Relaxed structures from a DFT study of an O vacancy near the interface of amorphous HfO2 on amorphous InGaZnO4

They can include metastable forms and reference structures, such as a clean host or a free molecule. Learned potentials proposed many of the starting structures, and made any amorphous part.

A periodic cell (Ga20Hf40In20O159Zn20), relaxed in r2SCAN:
259
Lattice="11 0 0 0 11 0 0 0 26.3517" pbc="T T T"
O 7.889 1.059 0.054
O 6.061 8.395 0.105
In 1.732 9.315 0.232
O 4.367 5.711 0.441
O 5.199 0.079 0.462
Ga 0.862 4.338 0.717
O 3.443 8.268 0.674
In 9.554 2.148 0.912
O 10.373 5.595 0.88
Zn 5.251 2.021 1.003
O 0.216 7.961 1.117
O 7.631 9.784 1.531
Zn 6.985 7.49 1.592
O 7.183 5.417 1.699
In 4.856 9.563 1.825
O 0.751 10.292 1.841
In 1.89 1.039 1.911
In 9.7 9.559 1.863
O 0.743 2.831 1.974
O 1.843 5.358 1.985
Zn 7.281 0.597 2.083
O 3.666 2.148 2.189
Ga 8.998 5.508 2.237
In 3.648 6.595 2.231
O 8.793 7.456 2.299
O 6.638 2.413 2.36
Ga 0.658 6.766 2.468
O 9.276 0.835 2.644
O 9.23 3.656 2.647
O 5.376 7.745 2.785
O 3.211 10.443 2.823
Zn 2.96 3.769 2.889
Zn 6.216 4.196 2.939
O 1.992 7.821 3.125
O 5.853 10.852 3.403
O 4.516 4.866 3.457
O 10.466 5.927 3.635
Ga 1.623 9.61 3.57
Zn 4.243 0.936 3.712
In 0.112 3.842 3.792
Zn 8.164 2.447 3.875
O 10.352 9.281 3.92
O 1.235 0.616 4.087
O 7.684 5.984 4.535
In 9.143 7.597 4.526
In 10.203 0.367 4.594
O 2.004 3.996 4.575
In 5.815 7.195 4.762
O 3.697 6.817 4.919
Ga 6.843 10.384 4.854
O 6.766 3.286 5.018
O 7.318 8.66 4.979
O 8.175 0.689 5.222
O 10.197 2.626 5.186
O 3.755 1.73 5.388
O 2.096 9.429 5.419
In 3.668 4.803 5.54
Ga 7.277 4.811 5.902
In 2.046 0.601 6.079
Zn 5.434 2.163 6.087
Ga 3.024 8.002 6.106
O 5.976 0.088 6.337
O 5.656 5.615 6.318
O 9.934 7.493 6.48
O 10.981 10.707 6.473
O 4.782 8.461 6.697
Zn 0.413 8.764 6.771
Ga 10.653 3.033 6.936
Ga 7.748 0.977 7.091
O 0.09 4.748 7.406
O 8.348 4.881 7.4
O 1.848 7.399 7.364
Ga 4.886 10.126 7.481
O 1.025 1.899 7.571
O 3.305 4.467 7.552
Ga 9.777 6.078 7.601
O 6.495 2.261 7.699
Zn 5.58 6.967 7.735
O 3.144 10.694 7.705
O 9.218 2.145 7.761
O 8.461 10.557 8.024
Zn 1.759 5.582 8.068
In 10.411 0.335 8.403
O 7.206 7.282 8.707
O 0.603 9.471 8.807
In 7.857 3.456 8.954
Zn 2.082 2.2 9.115
O 5.758 10.401 9.053
Ga 4.209 4.518 9.243
O 4.521 6.425 9.247
O 10.256 6.612 9.35
In 7.581 9.205 9.293
Ga 2.37 9.96 9.263
Zn 5.525 1.373 9.437
O 3.968 2.656 9.527
O 6.096 4.465 10.003
O 3.669 8.883 9.981
O 2.399 5.378 10.056
Ga 10.904 8.273 10.06
O 2.171 0.438 10.271
O 10.133 0.847 10.346
O 7.195 1.933 10.268
Ga 3.157 7.123 10.52
In 6.331 6.583 10.555
O 9.298 8.99 10.604
O 9 3.912 10.672
Ga 9.655 5.597 10.823
O 1.397 2.699 10.902
O 1.425 7.943 11.069
O 6.49 8.763 11.114
Ga 4.919 9.839 11.096
O 5.056 0.666 11.312
In 8.428 0.772 11.413
Zn 0.642 0.755 11.555
In 3.396 1.838 11.559
Zn 6.66 3.321 11.648
Ga 1.652 4.367 11.562
O 8.195 6.408 11.643
O 0.128 5.398 11.89
O 4.531 6.749 11.869
O 3.452 3.932 12.111
In 8.585 8.443 12.541
O 0.352 10.058 12.581
O 4.22 9.434 12.792
O 7.678 2.114 12.943
Ga 4.385 5.245 12.892
Ga 1.072 8.409 12.943
O 8.15 10.515 13.019
In 9.441 3.442 13.064
O 6.108 4.522 13.107
O 10.612 1.648 13.214
O 2.588 1.044 13.312
O 10.421 7.543 13.363
O 2.08 6.764 13.459
Zn 5.514 8.272 13.477
O 1.202 3.943 13.598
Zn 7.688 5.782 13.584
O 7.208 7.63 13.838
Zn 10.205 10.742 13.912
Hf 0.357 5.773 14.028
Zn 3.239 10.358 14.132
Hf 1.343 2.129 14.425
Hf 7.362 0.911 14.644
O 4.264 5.534 14.735
O 1.851 8.878 14.757
O 5.595 2.26 15.107
Hf 3.016 7.184 15.298
O 4.74 8.23 15.345
Hf 5.693 4.235 15.362
O 7.465 5.059 15.447
O 8.912 10.836 15.419
O 0.625 0.314 15.508
O 8.421 2.338 15.662
O 10.183 5.865 15.722
O 6.025 10.822 15.736
O 2.801 2.586 15.845
O 1.66 5.7 15.811
O 0.045 2.788 15.953
O 3.296 10.736 16.052
Hf 9.183 4.211 16.264
Hf 4.46 1.268 16.534
Hf 9.97 1.118 16.558
Hf 1.299 9.751 16.705
Hf 5.845 9.048 16.808
O 7.495 8.005 16.954
O 10.754 8.221 17.08
O 2.38 7.879 17.158
O 5.493 4.371 17.326
Hf 0.568 6.396 17.396
Hf 1.738 3.349 17.471
O 10.871 4.366 17.659
O 10.475 10.593 17.822
O 5.061 7.435 17.943
O 5.827 1.499 18.03
O 8.293 4.673 17.95
Hf 9.031 8.756 18.144
Hf 6.702 6.156 18.218
O 9.326 2.012 18.274
O 3.463 2.331 18.258
O 2.239 10.299 18.349
O 2.086 5.178 18.53
O 5.081 9.951 18.532
O 7.932 10.408 18.526
O 1.016 2.001 18.677
Hf 3.511 8.535 19.03
Hf 5.215 3.245 19.142
O 8.102 7.219 19.244
Hf 9.832 3.793 19.331
O 10.57 6.159 19.311
Hf 9.664 0.43 19.635
Hf 6.293 0.272 19.74
Hf 2.546 0.861 19.694
O 5.806 5.333 19.744
O 1.646 7.81 19.71
O 9.97 8.993 19.965
O 6.828 2.533 20.16
O 4.545 1.286 20.367
Hf 1.371 5.804 20.355
O 8.61 4.787 20.528
O 0.502 0.196 20.617
O 2.977 9.954 20.626
O 9.688 2.214 20.75
O 0.411 4.06 20.722
O 4.24 7.621 20.671
O 4.163 3.835 20.789
O 8.1 0.179 20.902
Hf 9.249 6.69 20.932
Hf 0.771 9.152 21.064
O 2.259 2.017 21.392
O 5.977 9.937 21.442
Hf 4.652 5.735 21.611
Hf 7.518 3.558 21.751
O 0.146 7.04 21.754
Hf 0.37 2.248 21.881
O 7.908 7.837 21.874
O 2.529 5.937 21.978
Hf 4.118 2.345 22.323
O 6.499 5.214 22.298
Hf 4.172 9.233 22.263
Hf 7.886 9.79 22.39
O 2.075 8.694 22.61
O 10.075 9.563 22.563
O 4.024 0.234 22.841
O 6.154 2.429 22.877
O 8.942 5.634 22.857
O 5.081 7.392 23.096
O 8.715 2.894 23.247
O 4.138 4.296 23.214
O 0.601 0.82 23.447
O 0.403 3.405 23.523
Hf 1.521 6.965 23.454
Hf 7.239 6.733 23.574
O 8.513 0.126 24.001
O 7.244 8.778 24.112
O 3.256 2.127 24.297
Hf 9.681 4.423 24.35
Hf 10.39 10.419 24.377
O 3.959 9.272 24.514
O 6.119 0.315 24.563
Hf 7.317 1.994 24.577
O 0.083 6.023 24.598
O 2.943 6.341 24.7
Hf 4.122 0.248 24.871
O 5.883 5.841 24.894
O 0.606 8.629 24.883
Hf 1.197 2.062 25.003
Hf 3.991 4.348 25.185
O 8.479 6.362 25.259
Hf 4.571 7.418 25.33
O 8.216 3.622 25.592
O 5.557 3.065 25.735
Hf 7.26 10.028 25.794
O 10.796 0.798 25.918
O 10.727 3.335 25.922
Hf 10.148 7.277 25.87
O 9.294 9.255 25.901
O 2.246 3.691 26.006
O 2.381 0.389 26.11
Zn 6.826 4.819 26.258

A periodic cell (Ga20Hf40In20O159Zn20, charge +2), relaxed in r2SCAN:
259
Lattice="11 0 0 0 11 0 0 0 26.3517" pbc="T T T"
O 7.89 1.04 0.05
O 6.078 8.405 0.083
In 1.731 9.344 0.231
O 4.385 5.726 0.443
O 5.196 0.096 0.472
Ga 0.886 4.369 0.726
O 3.448 8.295 0.679
In 9.521 2.191 0.9
O 10.39 5.625 0.885
Zn 5.255 2.035 0.998
O 0.227 7.995 1.123
O 7.644 9.788 1.533
Zn 7.018 7.546 1.586
O 7.207 5.465 1.686
In 4.85 9.596 1.838
In 1.907 1.074 1.928
In 9.717 9.597 1.871
O 0.766 10.325 1.857
O 0.802 2.886 2.004
O 1.862 5.408 1.985
Zn 7.282 0.603 2.082
O 3.691 2.184 2.204
Ga 9.017 5.545 2.249
In 3.654 6.636 2.207
O 6.656 2.441 2.349
O 8.818 7.494 2.317
Ga 0.675 6.81 2.481
O 9.251 3.693 2.643
O 9.266 0.883 2.658
O 5.388 7.776 2.764
O 3.223 10.485 2.849
Zn 2.958 3.808 2.878
Zn 6.207 4.229 2.853
O 2.008 7.857 3.159
O 5.876 10.879 3.427
O 4.542 4.916 3.453
O 10.488 5.965 3.65
Ga 1.635 9.65 3.583
Zn 4.27 0.978 3.718
Zn 8.174 2.48 3.845
In 0.131 3.883 3.797
O 10.375 9.329 3.945
O 1.237 0.668 4.096
O 7.718 6.006 4.508
In 9.168 7.637 4.53
In 10.213 0.413 4.611
O 2.028 4.045 4.587
In 5.851 7.193 4.71
Ga 6.863 10.402 4.877
O 3.744 6.874 4.968
O 7.323 8.671 5.014
O 6.812 3.281 5.051
O 10.2 2.678 5.192
O 8.204 0.692 5.263
O 3.782 1.777 5.399
O 2.124 9.507 5.448
In 3.717 4.836 5.504
Ga 7.316 4.835 5.87
In 2.056 0.676 6.068
Zn 5.476 2.188 6.075
Ga 3.067 8.082 6.125
O 5.702 5.643 6.322
O 6.024 0.131 6.373
O 9.952 7.572 6.496
O 0.001 10.792 6.525
Zn 0.424 8.861 6.75
O 4.788 8.562 6.763
Ga 10.636 3.116 6.926
Ga 7.773 1.009 7.113
O 0.109 4.827 7.385
O 8.385 4.926 7.375
O 1.863 7.519 7.386
O 3.329 4.476 7.527
Ga 4.911 10.22 7.53
O 1.017 1.984 7.581
Ga 9.786 6.147 7.597
O 6.484 2.279 7.746
Zn 5.719 7.072 7.667
O 9.229 2.211 7.788
O 3.195 10.893 7.76
Zn 1.792 5.669 7.921
O 8.516 10.668 8.144
In 10.453 0.474 8.477
O 7.313 7.308 8.714
In 7.817 3.527 8.914
O 0.634 9.612 8.883
Zn 2.204 2.417 8.956
Ga 4.334 4.644 9.126
O 5.798 10.481 9.104
O 4.6 6.558 9.161
In 7.618 9.245 9.297
Ga 2.399 10.139 9.263
O 10.315 6.681 9.353
Zn 5.541 1.471 9.474
O 3.972 2.815 9.615
O 6.139 4.546 9.939
O 2.471 5.578 9.896
O 3.655 9.046 10.021
Ga 10.965 8.333 10.05
O 2.053 0.571 10.33
O 7.229 2.047 10.33
O 9.216 3.989 10.43
Ga 3.241 7.264 10.431
O 10.141 1.017 10.511
In 6.334 6.646 10.547
O 9.335 8.995 10.601
O 1.347 3.002 10.689
Ga 9.669 5.716 10.802
O 1.45 7.912 11.1
O 6.508 8.792 11.089
Ga 4.983 9.923 11.114
O 4.969 0.776 11.292
Ga 1.796 4.671 11.311
In 8.304 0.768 11.517
In 3.281 1.924 11.579
Zn 0.68 0.237 11.675
In 10.514 2.915 11.688
O 8.189 6.353 11.685
Zn 6.589 3.275 11.759
O 4.506 6.761 11.787
O 0.099 5.203 11.877
O 3.232 4.001 12.279
In 8.708 8.41 12.542
O 0.085 9.736 12.655
O 4.354 9.543 12.845
Ga 4.243 5.366 12.936
O 7.477 2.047 13.025
O 5.967 4.572 13.037
Ga 1.076 8.202 12.978
O 8.076 10.43 13.02
O 10.546 1.399 13.119
O 2.365 0.952 13.201
O 10.455 7.276 13.347
O 2.196 6.549 13.425
Zn 7.456 5.872 13.547
O 0.683 3.666 13.693
Zn 5.646 8.519 13.696
O 7.289 7.718 13.861
Zn 10.006 10.615 13.975
Hf 0.454 5.607 14.09
Zn 3.207 10.34 14.116
Hf 1.173 1.911 14.545
Hf 7.202 0.903 14.671
O 1.884 8.748 14.669
O 4.331 5.528 14.8
O 5.413 2.213 15.142
O 7.609 4.797 15.145
Hf 5.735 4.16 15.333
Hf 3.096 7.169 15.348
O 8.688 10.719 15.447
O 0.397 0.142 15.478
O 4.786 8.231 15.459
O 10.189 5.662 15.666
O 5.842 10.771 15.74
O 8.219 2.223 15.809
O 1.694 5.654 15.809
O 2.629 2.485 15.861
O 10.854 2.594 16.031
O 3.054 10.739 16.004
Hf 9.155 4.048 16.288
Hf 9.745 0.976 16.606
Hf 4.387 1.142 16.595
Hf 1.257 9.664 16.712
O 7.516 7.725 16.94
O 10.722 8.11 17.044
Hf 5.991 9.064 16.987
O 2.382 7.847 17.157
O 5.586 4.409 17.283
Hf 0.535 6.288 17.389
Hf 1.694 3.242 17.541
O 10.855 4.272 17.682
O 10.306 10.479 17.843
O 8.284 4.623 17.924
O 5.835 1.517 18.008
O 5.127 7.509 18.065
Hf 8.992 8.626 18.148
Hf 6.72 6.123 18.24
O 3.439 2.282 18.269
O 7.505 10.034 18.263
O 9.261 1.896 18.354
O 4.844 10.091 18.436
O 2.08 10.258 18.375
O 2.068 5.114 18.521
O 0.958 1.913 18.763
Hf 3.495 8.523 19.051
Hf 5.223 3.238 19.153
O 10.573 6.142 19.302
O 8.11 7.156 19.31
Hf 9.82 3.69 19.366
Hf 6.268 0.262 19.681
Hf 9.843 0.362 19.709
Hf 2.564 0.799 19.743
O 1.655 7.766 19.718
O 5.779 5.29 19.757
O 9.977 9.031 19.939
O 6.82 2.517 20.176
O 4.557 1.268 20.366
Hf 1.374 5.771 20.353
O 8.611 4.722 20.52
O 3.001 9.92 20.623
O 8.125 0.046 20.681
O 0.596 0.147 20.706
O 0.393 4.04 20.723
O 4.238 7.607 20.692
O 9.735 2.136 20.816
O 4.155 3.811 20.793
Hf 9.258 6.615 20.971
Hf 0.784 9.086 21.087
O 2.282 2.011 21.392
O 5.987 9.942 21.416
Hf 4.645 5.719 21.615
Hf 7.489 3.563 21.783
O 0.15 7.025 21.754
Hf 0.412 2.255 21.932
O 7.944 7.825 21.875
O 2.521 5.905 21.981
Hf 4.128 2.335 22.337
O 6.501 5.229 22.298
Hf 4.195 9.218 22.279
Hf 7.902 9.782 22.345
O 10.087 9.579 22.54
O 2.097 8.664 22.613
O 4.029 0.223 22.842
O 6.153 2.413 22.885
O 8.943 5.612 22.857
O 5.098 7.398 23.109
O 4.152 4.292 23.217
O 8.691 2.923 23.281
O 0.626 0.829 23.476
Hf 1.537 6.942 23.47
O 0.412 3.422 23.55
Hf 7.243 6.747 23.58
O 8.514 0.142 23.949
O 7.264 8.795 24.078
O 3.267 2.126 24.302
Hf 9.69 4.425 24.383
Hf 10.383 10.436 24.372
O 3.958 9.271 24.521
O 6.119 0.313 24.57
Hf 7.306 1.996 24.602
O 0.086 6.03 24.605
O 2.96 6.331 24.703
Hf 4.125 0.247 24.876
O 5.894 5.84 24.893
O 0.609 8.639 24.881
Hf 1.211 2.063 25.042
Hf 4.013 4.351 25.19
O 8.492 6.357 25.256
Hf 4.58 7.423 25.339
O 5.584 3.067 25.727
O 8.255 3.598 25.66
Hf 7.268 10.027 25.782
O 10.781 0.808 25.924
O 10.756 3.35 25.948
Hf 10.16 7.296 25.876
O 9.294 9.265 25.887
O 2.272 3.7 26.023
O 2.384 0.412 26.125
Zn 6.876 4.854 26.247

A periodic cell (Ga20Hf40In20O159Zn20), relaxed in r2SCAN:
259
Lattice="11 0 0 0 11 0 0 0 26.3517" pbc="T T T"
O 7.902 1.048 0.038
O 6.074 8.393 0.082
In 1.734 9.327 0.222
O 4.366 5.721 0.442
O 5.201 0.081 0.463
Ga 0.866 4.344 0.721
O 3.445 8.277 0.676
In 9.55 2.153 0.912
O 10.377 5.602 0.873
Zn 5.254 2.024 1.004
O 0.218 7.972 1.109
O 7.634 9.781 1.52
Zn 6.995 7.502 1.585
O 7.188 5.422 1.697
In 4.855 9.57 1.826
O 0.757 10.299 1.837
In 1.895 1.044 1.924
In 9.704 9.57 1.86
O 0.755 2.84 1.981
O 1.846 5.369 1.983
Zn 7.285 0.593 2.074
O 3.674 2.15 2.194
Ga 9.003 5.513 2.234
In 3.651 6.6 2.239
O 6.658 2.417 2.343
O 8.802 7.462 2.293
Ga 0.659 6.775 2.46
O 9.282 0.83 2.636
O 9.237 3.659 2.647
O 5.385 7.752 2.776
O 3.215 10.447 2.83
Zn 2.96 3.773 2.884
Zn 6.224 4.197 2.935
O 1.991 7.827 3.123
O 4.521 4.864 3.448
O 5.86 10.859 3.396
O 10.47 5.933 3.63
Ga 1.623 9.614 3.571
Zn 4.248 0.937 3.718
In 0.117 3.851 3.797
Zn 8.168 2.449 3.873
O 10.361 9.287 3.916
O 1.24 0.618 4.09
O 7.693 5.991 4.53
In 9.153 7.602 4.524
In 10.209 0.372 4.596
O 2.01 4.006 4.572
In 5.827 7.205 4.756
Ga 6.853 10.393 4.847
O 3.707 6.821 4.902
O 6.766 3.293 5.008
O 7.33 8.669 4.969
O 8.181 0.699 5.216
O 10.203 2.626 5.186
O 3.756 1.733 5.39
O 2.101 9.431 5.42
In 3.68 4.806 5.531
Ga 7.283 4.815 5.895
In 2.051 0.6 6.086
Zn 5.435 2.169 6.089
Ga 3.033 8.001 6.096
O 5.98 0.097 6.323
O 5.662 5.622 6.307
O 9.943 7.496 6.478
O 10.988 10.709 6.472
O 4.792 8.466 6.681
Zn 0.426 8.765 6.77
Ga 10.655 3.03 6.938
Ga 7.752 0.982 7.09
O 0.096 4.747 7.392
O 8.352 4.882 7.394
O 1.859 7.39 7.351
O 3.316 4.452 7.54
Ga 4.897 10.13 7.471
O 1.028 1.899 7.577
Ga 9.783 6.076 7.595
O 6.499 2.266 7.695
Zn 5.59 6.971 7.726
O 3.155 10.691 7.71
O 9.22 2.147 7.766
O 8.47 10.556 8.009
Zn 1.769 5.571 8.052
In 10.417 0.332 8.405
O 7.208 7.284 8.706
O 0.624 9.471 8.801
In 7.849 3.463 8.953
O 5.775 10.408 9.034
Zn 2.083 2.201 9.123
Ga 4.214 4.522 9.232
O 4.51 6.434 9.218
O 10.266 6.601 9.344
In 7.584 9.211 9.284
Ga 2.39 9.965 9.275
Zn 5.513 1.357 9.446
O 3.97 2.658 9.541
O 6.092 4.48 9.995
O 2.403 5.364 10.041
Ga 10.915 8.266 10.042
O 3.679 8.896 10.027
O 2.164 0.441 10.277
O 10.124 0.841 10.348
O 7.174 1.948 10.271
Ga 3.157 7.116 10.506
In 6.32 6.599 10.556
O 9.311 8.984 10.582
O 9.006 3.91 10.667
Ga 9.661 5.596 10.823
O 1.393 2.696 10.909
O 1.427 7.936 11.059
O 6.512 8.768 11.111
Ga 4.932 9.811 11.164
O 5.039 0.646 11.322
In 8.415 0.792 11.41
Zn 0.632 0.749 11.56
In 3.39 1.841 11.571
Zn 6.64 3.337 11.648
Ga 1.656 4.368 11.551
O 8.196 6.405 11.637
O 4.519 6.74 11.83
O 0.138 5.394 11.891
O 3.437 3.936 12.141
In 8.595 8.443 12.512
O 0.347 10.051 12.588
O 7.65 2.121 12.945
Ga 4.372 5.273 12.891
Ga 1.075 8.401 12.935
O 4.293 9.436 12.886
O 8.133 10.515 12.998
In 9.433 3.449 13.054
O 6.096 4.537 13.106
O 10.586 1.641 13.212
O 2.565 1.043 13.318
O 10.43 7.535 13.359
O 2.106 6.774 13.453
O 1.178 3.929 13.624
Zn 7.69 5.783 13.581
Zn 5.6 8.379 13.692
O 7.268 7.639 13.858
Zn 10.162 10.734 13.897
Hf 0.388 5.78 14.031
Zn 3.228 10.375 14.152
Hf 1.31 2.115 14.438
Hf 7.308 0.916 14.634
O 4.285 5.569 14.737
O 1.864 8.881 14.755
O 5.547 2.263 15.114
Hf 3.06 7.227 15.309
Hf 5.685 4.239 15.36
O 7.469 5.036 15.438
O 8.841 10.826 15.401
O 0.554 0.294 15.511
O 4.784 8.26 15.493
O 8.373 2.332 15.669
O 10.203 5.842 15.725
O 5.966 10.822 15.735
O 1.684 5.737 15.801
O 2.761 2.576 15.867
O 0 2.77 15.966
O 3.195 10.773 16.071
Hf 9.181 4.202 16.253
Hf 9.897 1.106 16.54
Hf 4.439 1.242 16.55
Hf 1.283 9.743 16.69
O 7.526 7.798 16.933
Hf 5.991 9.105 16.977
O 10.755 8.2 17.063
O 2.397 7.88 17.174
O 5.49 4.404 17.327
Hf 0.578 6.381 17.383
Hf 1.715 3.307 17.499
O 10.868 4.348 17.68
O 10.329 10.56 17.798
O 5.846 1.538 18.02
O 8.299 4.636 17.956
O 5.143 7.522 18.066
Hf 9.004 8.681 18.125
Hf 6.728 6.144 18.206
O 9.288 1.954 18.295
O 3.448 2.31 18.278
O 7.541 10.095 18.276
O 2.117 10.279 18.387
O 2.089 5.15 18.528
O 4.898 10.074 18.505
O 0.972 1.951 18.701
Hf 3.501 8.546 19.033
Hf 5.219 3.265 19.15
Hf 9.814 3.731 19.325
O 10.578 6.187 19.311
O 8.121 7.187 19.283
Hf 6.273 0.277 19.679
Hf 9.826 0.4 19.655
Hf 2.568 0.835 19.71
O 1.656 7.793 19.723
O 5.805 5.325 19.754
O 9.986 9.09 19.915
O 6.826 2.544 20.177
Hf 1.37 5.791 20.342
O 4.559 1.288 20.375
O 8.624 4.747 20.53
O 2.987 9.947 20.634
O 8.13 0.074 20.688
O 0.579 0.193 20.672
O 0.394 4.061 20.717
O 4.238 7.633 20.694
O 9.73 2.165 20.772
O 4.158 3.841 20.793
Hf 9.256 6.637 20.95
Hf 0.792 9.128 21.066
O 2.278 2.033 21.382
O 5.992 9.959 21.435
Hf 4.649 5.744 21.601
Hf 7.494 3.583 21.77
O 0.142 7.052 21.754
Hf 0.398 2.27 21.9
O 7.939 7.837 21.87
O 2.521 5.928 21.973
Hf 4.125 2.349 22.326
O 6.495 5.242 22.3
Hf 4.188 9.234 22.269
Hf 7.903 9.795 22.331
O 10.092 9.586 22.532
O 2.09 8.686 22.613
O 4.026 0.238 22.843
O 6.154 2.433 22.888
O 8.933 5.624 22.86
O 5.092 7.407 23.109
O 8.711 2.913 23.248
O 4.144 4.302 23.214
O 0.617 0.834 23.456
O 0.411 3.423 23.537
Hf 1.525 6.959 23.452
Hf 7.236 6.756 23.581
O 8.517 0.153 23.939
O 7.264 8.807 24.074
O 3.263 2.135 24.299
Hf 9.683 4.426 24.362
Hf 10.384 10.434 24.359
O 3.958 9.279 24.522
O 6.121 0.323 24.566
Hf 7.324 1.994 24.578
O 0.079 6.032 24.593
O 2.944 6.338 24.697
Hf 4.126 0.255 24.873
O 5.885 5.844 24.896
O 0.604 8.64 24.873
Hf 1.204 2.062 25.02
Hf 3.995 4.35 25.184
O 8.478 6.379 25.256
Hf 4.566 7.419 25.337
O 8.224 3.62 25.606
O 5.563 3.072 25.739
Hf 7.259 10.027 25.779
O 10.792 0.797 25.913
O 10.732 3.334 25.93
Hf 10.15 7.292 25.864
O 9.292 9.268 25.878
O 2.251 3.696 26.011
O 2.384 0.403 26.113
Zn 6.824 4.818 26.26
